Relaxed crystal structures

Hf3Pd4P4 (Pm), relaxed in r2SCAN:
{"group": "Pm", "cell": {"a": 6.479, "b": 3.777, "c": 7.454, "beta": 90.57}, "sites": [["Hf", "1a", 0, 0, 0], ["Hf", "1a", 0.4969, 0, 0.1454], ["Hf", "1b", 0.5706, 0.5, 0.5149], ["Pd", "1a", 0.3893, 0, 0.766], ["Pd", "1a", 0.8895, 0, 0.3927], ["Pd", "1b", 0.1832, 0.5, 0.2729], ["Pd", "1b", 0.6768, 0.5, 0.8882], ["P", "1a", 0.2929, 0, 0.4533], ["P", "1a", 0.8014, 0, 0.7022], ["P", "1b", 0.2755, 0.5, 0.9545], ["P", "1b", 0.7854, 0.5, 0.202]]}

HfFeP (Pnma), no spin, relaxed in r2SCAN:
{"group": "Pnma", "cell": {"a": 6.216, "b": 3.716, "c": 6.968}, "sites": [["Hf", "4c", 0.0153, 0.25, 0.6859], ["Fe", "4c", 0.1472, 0.25, 0.0623], ["P", "4c", 0.2815, 0.25, 0.3868]]}

HfFe4P2 (P42/mnm), relaxed in r2SCAN:
{"group": "P4_2/mnm", "cell": {"a": 6.994, "c": 3.621}, "sites": [["Hf", "2b", 0, 0, 0.5], ["Fe", "8i", 0.0897, 0.3391, 0], ["P", "4g", 0.2101, 0.7899, 0]]}

Mn3PdP4 (P21/m), relaxed in r2SCAN:
{"group": "P2_1/m", "cell": {"a": 10.723, "b": 3.271, "c": 5.893, "beta": 90.16}, "sites": [["Pd", "2e", 0.0032, 0.25, 0.207], ["Mn", "2e", 0.26, 0.25, 0.3014], ["Mn", "2e", 0.4991, 0.25, 0.1979], ["Mn", "2e", 0.7466, 0.25, 0.3038], ["P", "2e", 0.1188, 0.25, 0.5777], ["P", "2e", 0.3485, 0.25, 0.9255], ["P", "2e", 0.5926, 0.25, 0.5704], ["P", "2e", 0.8268, 0.25, 0.9298]]}

HfCrP (Pnma), relaxed in r2SCAN:
{"group": "Pnma", "cell": {"a": 6.36, "b": 3.693, "c": 7.58}, "sites": [["Hf", "4c", 0.0289, 0.25, 0.6729], ["Cr", "4c", 0.1379, 0.25, 0.0568], ["P", "4c", 0.2665, 0.25, 0.3651]]}

FePdP (Pnma), relaxed in r2SCAN:
{"group": "Pnma", "cell": {"a": 6.324, "b": 3.644, "c": 6.554}, "sites": [["Pd", "4c", 0.0333, 0.25, 0.659], ["Fe", "4c", 0.1425, 0.25, 0.0761], ["P", "4c", 0.2921, 0.25, 0.3815]]}

HfFeP (Pnma), relaxed in PBEsol:
{"group": "Pnma", "cell": {"a": 6.181, "b": 3.695, "c": 6.951}, "sites": [["Hf", "4c", 0.0163, 0.25, 0.6846], ["Fe", "4c", 0.1478, 0.25, 0.0622], ["P", "4c", 0.2816, 0.25, 0.3857]]}
